Relaxed structures: P63/mmc NiAs(10-11) on Pbcn W2C(101)

4 cells of NiAs(10-11) on 2 of W2C(101), with [1-210] along [10-1]; the film is strained by +3.0% and −2.5% in the plane and +0.1% along its normal. The learned potential PET-MAD placed the film on the substrate, for up to three pairs of terminations. DFT then relaxed up to 6 Å on each side of the interface, with the rest of the substrate held and the rest of the film rigid, and the same atoms of each slab alone.

The interface (40 As, 28 C, 40 Ni and 56 W atoms), relaxed in r2SCAN+rVV10:
164
Lattice="0 7.0081 0 -12.126 0 0 0 0 38.4" pbc="T T F"
C -9.976 1.391 6.983
C -3.913 1.391 6.983
C -11.453 4.933 7.134
C -5.389 4.933 7.134
W -11.318 2.894 7.197
W -5.255 2.894 7.197
W -11.368 6.919 7.535
W -5.305 6.919 7.535
W -8.529 0.171 7.689
W -2.466 0.171 7.689
W -9.796 4.923 8.593
W -3.732 4.923 8.593
W -6.819 4.829 8.722
W -0.755 4.829 8.722
C -8.334 3.446 8.792
C -2.271 3.446 8.792
C -6.81 6.939 8.923
C -0.747 6.939 8.923
W -9.818 2.037 9.137
W -3.755 2.037 9.137
W -6.808 2.058 9.105
W -0.745 2.058 9.105
W -11.357 6.781 10.401
W -8.329 6.783 10.353
W -5.294 6.781 10.401
W -2.266 6.783 10.353
C -11.379 1.851 10.632
C -5.316 1.851 10.632
C -9.837 5.332 10.642
C -3.774 5.332 10.642
W -11.393 3.931 10.906
W -5.33 3.931 10.906
W -8.351 3.883 10.972
W -2.288 3.883 10.972
W -9.839 1.732 12.091
W -6.808 1.69 12.139
W -3.776 1.732 12.091
W -0.745 1.69 12.139
C -8.36 0.271 12.398
C -2.297 0.271 12.398
C -6.797 3.775 12.398
C -0.734 3.775 12.398
W -9.839 5.818 12.704
W -3.776 5.818 12.704
W -6.808 5.861 12.657
W -0.745 5.861 12.657
W -2.265 3.628 13.849
W -8.332 3.657 13.849
W -11.379 3.596 13.865
W -5.32 3.57 13.868
C -9.824 2.175 14.13
C -3.752 2.157 14.138
C -11.397 5.695 14.133
C -5.314 5.68 14.133
W -11.382 0.772 14.444
W -8.33 0.727 14.455
W -2.267 0.695 14.491
W -5.315 0.774 14.463
W -9.876 5.521 15.579
W -6.753 5.512 15.617
W -3.762 5.561 15.569
W -0.698 5.51 15.65
C -6.814 0.598 15.935
C -0.735 0.609 15.944
C -8.306 4.128 15.903
C -2.255 4.106 15.893
W -3.756 2.643 16.177
W -9.82 2.677 16.163
W -6.759 2.706 16.212
W -0.67 2.719 16.244
W -8.476 0.45 17.226
W -11.3 0.46 17.328
W -5.33 0.417 17.4
W -2.314 0.48 17.369
C -3.751 5.979 17.636
C -5.325 2.478 17.673
C -9.846 6.01 17.711
C -11.295 2.503 17.782
W -5.251 4.515 17.869
W -2.264 4.52 17.909
W -8.297 4.664 17.91
W -11.339 4.607 17.96
W -9.365 2.394 18.794
W -3.662 2.236 18.904
Ni -0.852 2.297 18.89
Ni -0.89 6.328 19.193
Ni -7.435 0.589 19.404
Ni -3.617 6.421 19.495
Ni -7.013 4.013 19.865
As -5.326 0.738 20.262
As -1.281 4.203 20.354
As -4.704 4.344 20.387
As -11.07 5.953 20.405
As -1.986 0.845 20.564
As -11.203 2.375 20.615
Ni -9.487 4.258 20.637
Ni -9.447 0.568 20.903
As -7.79 5.889 20.904
As -7.904 2.318 21.016
Ni -2.983 2.947 21.23
Ni -5.623 2.545 21.834
Ni -5.561 5.96 21.939
Ni -11.658 0.648 22.148
Ni -11.626 4.267 22.082
Ni -1.88 0.83 23.07
As -9.454 4.212 23.081
As -3.432 5.972 23.056
As -9.526 0.673 23.224
As -3.647 2.486 23.299
Ni -1.84 4.163 23.282
Ni -7.791 5.991 23.343
Ni -7.791 2.405 23.385
As -6.082 0.707 23.503
As -0.152 2.466 23.561
As -6.131 4.229 23.553
As -0.244 5.954 23.58
Ni -3.92 0.65 24.706
Ni -10.041 2.484 24.655
Ni -3.956 4.282 24.74
Ni -10.052 5.914 24.657
As -1.752 0.715 25.746
As -7.815 2.467 25.746
As -1.752 4.218 25.746
As -7.815 5.971 25.746
Ni -6.151 0.714 25.985
Ni -0.088 2.466 25.985
Ni -6.151 4.218 25.985
Ni -0.088 5.97 25.985
As -10.547 0.714 26.221
As -4.484 2.466 26.221
As -10.547 4.218 26.221
As -4.484 5.97 26.221
Ni -8.354 0.715 27.23
Ni -2.291 2.467 27.23
Ni -8.354 4.219 27.23
Ni -2.291 5.971 27.23
As -6.147 0.713 28.443
As -0.084 2.465 28.443
As -6.147 4.217 28.443
As -0.084 5.969 28.443
Ni -10.501 0.716 28.659
Ni -4.438 2.468 28.659
Ni -10.501 4.22 28.659
Ni -4.438 5.972 28.659
As -2.743 0.714 28.751
As -8.806 2.466 28.751
As -2.743 4.218 28.751
As -8.806 5.971 28.751
Ni -0.652 0.713 29.983
Ni -6.715 2.465 29.983
Ni -0.652 4.217 29.983
Ni -6.715 5.969 29.983
Ni -3 0.706 30.987
Ni -9.063 2.458 30.987
Ni -3 4.21 30.987
Ni -9.063 5.962 30.987
As -10.597 0.707 31.083
As -4.534 2.459 31.083
As -10.597 4.211 31.083
As -4.534 5.963 31.083
As -7.473 0.71 31.505
As -1.41 2.462 31.505
As -7.473 4.214 31.505
As -1.41 5.966 31.505

The strained slab of P63/mmc NiAs(10-11) alone (40 As and 40 Ni atoms), relaxed in r2SCAN+rVV10:
80
Lattice="0 7.0081 0 -12.126 0 0 0 0 25.6" pbc="T T F"
Ni -7.01 4.257 6.981
Ni -0.87 2.276 7.111
Ni -0.86 6.206 7.13
As -4.623 0.737 7.192
As -10.803 6.021 7.247
Ni -6.821 0.738 7.332
As -10.816 2.477 7.257
As -4.843 4.244 7.3
As -1.651 4.241 7.773
Ni -9.39 0.749 7.933
Ni -3.337 2.603 7.933
Ni -9.452 4.245 7.907
Ni -3.335 5.882 7.932
As -7.892 2.524 8.04
As -7.904 5.972 8.056
As -1.977 0.74 8.22
Ni -11.719 0.741 8.951
Ni -5.642 2.454 8.973
Ni -11.694 4.25 9.023
Ni -5.643 6.034 8.969
As -9.625 0.743 10.236
As -3.542 2.512 10.242
As -9.58 4.246 10.234
As -3.543 5.978 10.24
Ni -1.832 4.244 10.307
Ni -7.86 2.523 10.429
Ni -7.858 5.969 10.437
Ni -1.789 0.744 10.508
As -6.205 0.741 10.594
As -0.107 2.501 10.572
As -6.117 4.245 10.553
As -0.112 5.992 10.575
Ni -4.034 0.741 11.73
Ni -10.07 2.498 11.756
Ni -3.978 4.245 11.786
Ni -10.071 5.994 11.755
As -1.783 0.742 12.822
As -7.846 2.494 12.822
As -1.783 4.246 12.822
As -7.846 5.998 12.822
Ni -6.181 0.741 13.061
Ni -0.118 2.493 13.061
Ni -6.181 4.245 13.061
Ni -0.118 5.997 13.061
As -10.578 0.741 13.297
As -4.515 2.493 13.297
As -10.578 4.245 13.297
As -4.515 5.997 13.297
Ni -8.384 0.743 14.306
Ni -2.321 2.495 14.306
Ni -8.384 4.247 14.306
Ni -2.321 5.999 14.306
As -6.178 0.74 15.519
As -0.115 2.492 15.519
As -6.178 4.244 15.519
As -0.115 5.996 15.519
Ni -10.531 0.744 15.735
Ni -4.468 2.496 15.735
Ni -10.531 4.248 15.735
Ni -4.468 6 15.735
As -2.773 0.742 15.827
As -8.836 2.494 15.827
As -2.773 4.246 15.827
As -8.836 5.998 15.827
Ni -0.682 0.741 17.059
Ni -6.745 2.493 17.059
Ni -0.682 4.245 17.059
Ni -6.745 5.997 17.059
Ni -3.03 0.734 18.063
Ni -9.093 2.486 18.063
Ni -3.03 4.238 18.063
Ni -9.093 5.99 18.063
As -10.627 0.735 18.159
As -4.564 2.487 18.159
As -10.627 4.239 18.159
As -4.564 5.991 18.159
As -7.503 0.737 18.581
As -1.44 2.49 18.581
As -7.503 4.242 18.581
As -1.44 5.994 18.581

The interface (40 As, 28 C, 40 Ni and 56 W atoms), relaxed in r2SCAN+rVV10:
164
Lattice="0 7.0081 0 -12.126 0 0 0 0 38.4" pbc="T T F"
C -9.973 1.504 7.133
C -3.91 1.504 7.133
W -8.326 2.775 7.281
W -2.263 2.775 7.281
W -11.466 2.984 7.361
W -5.403 2.984 7.361
C -11.417 5.002 7.355
C -5.354 5.002 7.355
W -11.27 6.998 7.792
W -5.207 6.998 7.792
W -8.492 0.186 7.908
W -2.429 0.186 7.908
W -9.813 4.924 8.778
W -3.751 4.924 8.778
W -6.813 4.869 8.918
W -0.75 4.869 8.918
C -8.355 3.426 9.173
C -2.292 3.426 9.173
C -6.799 6.933 9.153
C -0.736 6.933 9.153
W -6.773 2.012 9.407
W -0.71 2.012 9.407
W -9.878 1.967 9.454
W -3.815 1.967 9.454
W -11.366 6.766 10.647
W -8.348 6.793 10.608
W -5.303 6.766 10.647
W -2.285 6.793 10.608
C -11.383 1.848 10.938
C -5.32 1.848 10.938
C -9.831 5.332 10.874
C -3.768 5.332 10.874
W -11.38 3.945 11.164
W -8.341 3.887 11.211
W -5.317 3.945 11.164
W -2.277 3.887 11.211
W -9.839 1.732 12.351
W -6.808 1.69 12.398
W -3.776 1.732 12.351
W -0.745 1.69 12.398
C -8.36 0.271 12.657
C -2.297 0.271 12.657
C -6.797 3.775 12.657
C -0.734 3.775 12.657
W -6.808 5.861 12.916
W -0.745 5.861 12.916
W -9.839 5.818 12.964
W -3.776 5.818 12.964
W -11.36 3.587 14.106
W -8.357 3.65 14.107
W -5.324 3.595 14.122
W -2.296 3.661 14.075
C -3.761 2.18 14.425
C -11.382 5.687 14.388
C -5.335 5.694 14.393
C -9.812 2.176 14.45
W -8.338 0.698 14.745
W -2.26 0.72 14.701
W -11.373 0.767 14.677
W -5.33 0.768 14.668
W -9.849 5.524 15.844
W -3.782 5.572 15.812
W -6.782 5.489 15.897
W -0.712 5.54 15.88
C -2.28 4.141 16.103
C -6.816 0.565 16.195
C -0.728 0.594 16.171
C -8.35 4.088 16.168
W -6.81 2.668 16.423
W -0.755 2.683 16.362
W -9.818 2.606 16.52
W -3.703 2.632 16.46
W -5.239 0.474 17.525
W -2.338 0.466 17.527
W -8.396 0.43 17.611
W -11.327 0.479 17.59
C -5.229 2.495 17.838
C -11.464 2.513 17.898
C -9.896 6.005 17.904
W -5.291 4.525 17.983
C -3.805 6.036 17.974
W -11.424 4.535 18.083
W -2.239 4.716 18.079
W -8.395 4.591 18.199
Ni -0.951 2.374 19.004
Ni -6.507 2.397 19.205
As -8.796 2.331 19.339
Ni -6.641 6.285 19.32
Ni -0.749 6.558 19.316
Ni -4.194 6.078 19.963
As -2.529 0.852 20.143
As -2.511 4.097 20.428
As -8.597 5.967 20.441
Ni -10.118 0.737 20.523
Ni -10.013 4.067 20.496
As -5.913 4.24 20.593
As -5.776 0.804 20.788
As -11.623 2.441 20.829
As -11.493 5.826 20.846
Ni -4.241 2.558 20.927
Ni -1.796 5.958 21.706
Ni -1.712 2.38 21.773
Ni -7.866 0.509 22.063
Ni -7.884 4.416 22.067
As -3.982 5.957 22.79
As -10.086 0.711 22.93
As -10.054 4.142 22.935
As -3.788 2.454 23.134
Ni -5.555 4.086 23.053
Ni -5.58 0.857 23.168
Ni -11.773 2.444 23.236
Ni -11.685 5.902 23.22
As -1.23 0.622 23.383
As -7.384 2.462 23.36
As -1.285 4.235 23.382
As -7.062 5.953 23.554
Ni -9.408 5.942 24.43
Ni -3.422 0.587 24.494
Ni -9.534 2.431 24.535
Ni -3.448 4.287 24.524
As -5.651 0.691 25.598
As -11.714 2.443 25.598
As -5.651 4.195 25.598
As -11.714 5.947 25.598
Ni -1.252 0.69 25.837
Ni -7.315 2.442 25.837
Ni -1.252 4.194 25.837
Ni -7.315 5.946 25.837
As -8.982 0.69 26.073
As -2.918 2.442 26.073
As -8.982 4.194 26.073
As -2.918 5.946 26.073
Ni -11.175 0.691 27.082
Ni -5.112 2.443 27.082
Ni -11.175 4.196 27.082
Ni -5.112 5.948 27.082
As -1.256 0.689 28.295
As -7.319 2.441 28.295
As -1.256 4.193 28.295
As -7.319 5.945 28.295
Ni -9.028 0.692 28.511
Ni -2.965 2.444 28.511
Ni -9.028 4.196 28.511
Ni -2.965 5.948 28.511
As -4.66 0.691 28.603
As -10.723 2.443 28.603
As -4.66 4.195 28.603
As -10.723 5.947 28.603
Ni -6.751 0.69 29.835
Ni -0.688 2.442 29.835
Ni -6.751 4.194 29.835
Ni -0.688 5.946 29.835
Ni -4.403 0.683 30.839
Ni -10.466 2.435 30.839
Ni -4.403 4.187 30.839
Ni -10.466 5.939 30.839
As -8.932 0.683 30.935
As -2.869 2.435 30.935
As -8.932 4.187 30.935
As -2.869 5.939 30.935
As -12.056 0.686 31.357
As -5.993 2.438 31.357
As -12.056 4.19 31.357
As -5.993 5.942 31.357

The interface (40 As, 28 C, 40 Ni and 56 W atoms), relaxed in r2SCAN+rVV10:
164
Lattice="0 7.0081 0 -12.126 0 0 0 0 38.4" pbc="T T F"
C -9.976 1.391 6.979
C -3.913 1.391 6.979
C -11.453 4.933 7.13
C -5.389 4.933 7.13
W -11.318 2.894 7.193
W -5.255 2.894 7.193
W -11.368 6.919 7.531
W -5.305 6.919 7.531
W -8.529 0.171 7.685
W -2.466 0.171 7.685
W -9.796 4.923 8.588
W -3.732 4.923 8.588
W -6.819 4.829 8.718
W -0.755 4.829 8.718
C -8.334 3.446 8.788
C -2.271 3.446 8.788
C -6.81 6.939 8.919
C -0.747 6.939 8.919
W -9.818 2.037 9.133
W -3.755 2.037 9.133
W -6.808 2.058 9.101
W -0.745 2.058 9.101
W -8.329 6.783 10.349
W -2.266 6.783 10.349
W -11.357 6.781 10.397
W -5.294 6.781 10.397
C -11.379 1.851 10.628
C -5.316 1.851 10.628
C -9.837 5.332 10.638
C -3.774 5.332 10.638
W -11.393 3.931 10.902
W -5.33 3.931 10.902
W -8.351 3.883 10.968
W -2.288 3.883 10.968
W -9.839 1.732 12.087
W -6.808 1.69 12.134
W -3.776 1.732 12.087
W -0.745 1.69 12.134
C -8.36 0.271 12.393
C -2.297 0.271 12.393
C -6.797 3.775 12.393
C -0.734 3.775 12.393
W -9.839 5.818 12.7
W -3.776 5.818 12.7
W -6.808 5.861 12.653
W -0.745 5.861 12.653
W -8.375 3.65 13.777
W -5.282 3.577 13.848
W -11.397 3.606 13.869
W -2.265 3.63 13.869
C -3.736 2.15 14.147
C -9.853 2.171 14.109
C -5.305 5.683 14.11
C -11.413 5.698 14.159
W -5.306 0.769 14.413
W -8.353 0.725 14.464
W -2.239 0.705 14.492
W -11.409 0.773 14.468
W -6.781 5.53 15.542
W -9.831 5.582 15.571
W -3.742 5.561 15.55
C -8.337 4.122 15.788
W -0.669 5.503 15.756
C -6.835 0.59 15.893
C -2.259 4.101 15.931
C -0.745 0.592 16.023
W -9.786 2.632 16.13
W -6.772 2.703 16.068
W -3.777 2.634 16.195
W -0.713 2.701 16.355
W -5.245 0.463 17.236
W -11.232 0.458 17.329
W -8.361 0.415 17.351
W -2.36 0.446 17.394
C -5.471 2.508 17.593
C -3.857 6.02 17.641
C -11.248 2.55 17.655
W -5.356 4.609 17.686
C -9.784 5.972 17.718
W -8.326 4.552 17.807
W -2.379 4.62 17.95
W -11.329 4.649 18.014
W -9.573 2.474 18.857
As -1.726 2.384 18.989
W -4.195 2.533 19.12
Ni -6.59 6.197 19.139
As -2.198 6.221 19.924
As -8.238 0.694 20.016
Ni -0.537 0.825 20.22
Ni -0.72 4.428 20.198
As -11.174 6.099 20.243
As -8.329 4.318 20.288
As -5.287 0.707 20.372
As -5.306 4.415 20.392
Ni -6.779 2.565 20.524
As -11.349 2.673 20.587
Ni -3.104 0.833 21.407
Ni -3.124 4.404 21.357
Ni -9.151 2.527 21.582
Ni -9.094 6.11 21.56
As -0.931 0.878 22.59
As -0.983 4.368 22.564
As -6.981 6.111 22.714
As -6.976 2.573 22.789
Ni -11.373 6.085 22.789
Ni -5.297 0.812 22.85
Ni -11.343 2.626 22.934
As -3.586 2.614 22.927
Ni -5.285 4.392 22.865
As -3.56 6.109 23.032
As -9.687 0.814 23.113
As -9.68 4.36 23.114
Ni -1.438 2.615 24.15
Ni -1.403 6.111 24.171
Ni -7.445 0.819 24.281
Ni -7.455 4.369 24.251
As -5.253 0.85 25.265
As -11.316 2.602 25.265
As -5.253 4.354 25.265
As -11.316 6.106 25.265
Ni -9.652 0.849 25.505
Ni -3.589 2.601 25.505
Ni -9.652 4.353 25.505
Ni -3.589 6.105 25.505
As -1.922 0.849 25.741
As -7.985 2.601 25.741
As -1.922 4.353 25.741
As -7.985 6.105 25.741
Ni -11.836 0.849 26.827
Ni -5.773 2.601 26.827
Ni -11.836 4.353 26.827
Ni -5.773 6.105 26.827
As -9.654 0.849 27.943
As -3.591 2.601 27.943
As -9.654 4.353 27.943
As -3.591 6.105 27.943
Ni -1.914 0.849 28.125
Ni -7.977 2.601 28.125
Ni -1.914 4.353 28.125
Ni -7.977 6.105 28.125
As -6.252 0.849 28.326
As -0.189 2.601 28.326
As -6.252 4.353 28.326
As -0.189 6.105 28.326
Ni -4.117 0.852 29.513
Ni -10.18 2.604 29.513
Ni -4.117 4.356 29.513
Ni -10.18 6.108 29.513
As -1.846 0.847 30.492
As -7.909 2.599 30.492
As -1.846 4.351 30.492
As -7.909 6.103 30.492
Ni -6.349 0.846 30.663
Ni -0.286 2.598 30.663
Ni -6.349 4.35 30.663
Ni -0.286 6.102 30.663
As -10.971 0.847 31.222
As -4.908 2.599 31.222
As -10.971 4.351 31.222
As -4.908 6.103 31.222
Ni -8.786 0.847 31.524
Ni -2.723 2.599 31.524
Ni -8.786 4.351 31.524
Ni -2.723 6.103 31.524

The strained slab of P63/mmc NiAs(10-11) alone (40 As and 40 Ni atoms), relaxed in r2SCAN+rVV10:
80
Lattice="0 7.0081 0 -12.126 0 0 0 0 25.6" pbc="T T F"
As -8.325 0.855 7.07
As -2.261 2.6 7.07
As -8.318 4.353 7.064
As -2.255 6.11 7.064
As -5.227 0.852 7.419
As -11.291 2.603 7.42
As -5.224 4.357 7.418
As -11.286 6.107 7.417
Ni -0.683 0.85 7.617
Ni -6.746 2.605 7.617
Ni -0.693 4.355 7.586
Ni -6.756 6.109 7.586
Ni -3.08 0.847 8.534
Ni -9.143 2.608 8.534
Ni -3.075 4.359 8.541
Ni -9.138 6.104 8.541
As -0.973 0.85 9.827
As -7.037 2.605 9.827
As -0.943 4.356 9.806
As -7.006 6.107 9.806
Ni -5.334 0.865 9.859
Ni -11.397 2.59 9.859
Ni -5.333 4.342 9.859
Ni -11.396 6.122 9.858
As -9.689 0.85 10.095
As -3.626 2.604 10.095
As -9.705 4.356 10.102
As -3.642 6.107 10.102
Ni -7.492 0.845 11.317
Ni -1.43 2.61 11.316
Ni -7.49 4.362 11.321
Ni -1.427 6.101 11.322
As -5.277 0.852 12.349
As -11.34 2.604 12.349
As -5.277 4.356 12.349
As -11.34 6.109 12.349
Ni -9.675 0.851 12.588
Ni -3.612 2.604 12.588
Ni -9.675 4.356 12.588
Ni -3.612 6.108 12.588
As -1.946 0.852 12.824
As -8.009 2.604 12.824
As -1.946 4.356 12.824
As -8.009 6.108 12.824
Ni -11.86 0.852 13.911
Ni -5.797 2.604 13.911
Ni -11.86 4.356 13.911
Ni -5.797 6.108 13.911
As -9.677 0.852 15.026
As -3.614 2.604 15.026
As -9.677 4.356 15.026
As -3.614 6.108 15.026
Ni -1.937 0.852 15.209
Ni -8 2.604 15.209
Ni -1.937 4.356 15.209
Ni -8 6.108 15.209
As -6.275 0.851 15.41
As -0.212 2.604 15.41
As -6.275 4.356 15.41
As -0.212 6.108 15.41
Ni -4.14 0.855 16.597
Ni -10.203 2.607 16.597
Ni -4.14 4.359 16.597
Ni -10.203 6.111 16.597
As -1.869 0.85 17.576
As -7.932 2.602 17.576
As -1.869 4.354 17.576
As -7.932 6.106 17.576
Ni -6.372 0.849 17.747
Ni -0.309 2.601 17.747
Ni -6.372 4.353 17.747
Ni -0.309 6.105 17.747
As -10.995 0.85 18.305
As -4.932 2.602 18.305
As -10.995 4.354 18.305
As -4.932 6.106 18.305
Ni -8.809 0.85 18.608
Ni -2.746 2.602 18.608
Ni -8.809 4.354 18.608
Ni -2.746 6.106 18.608
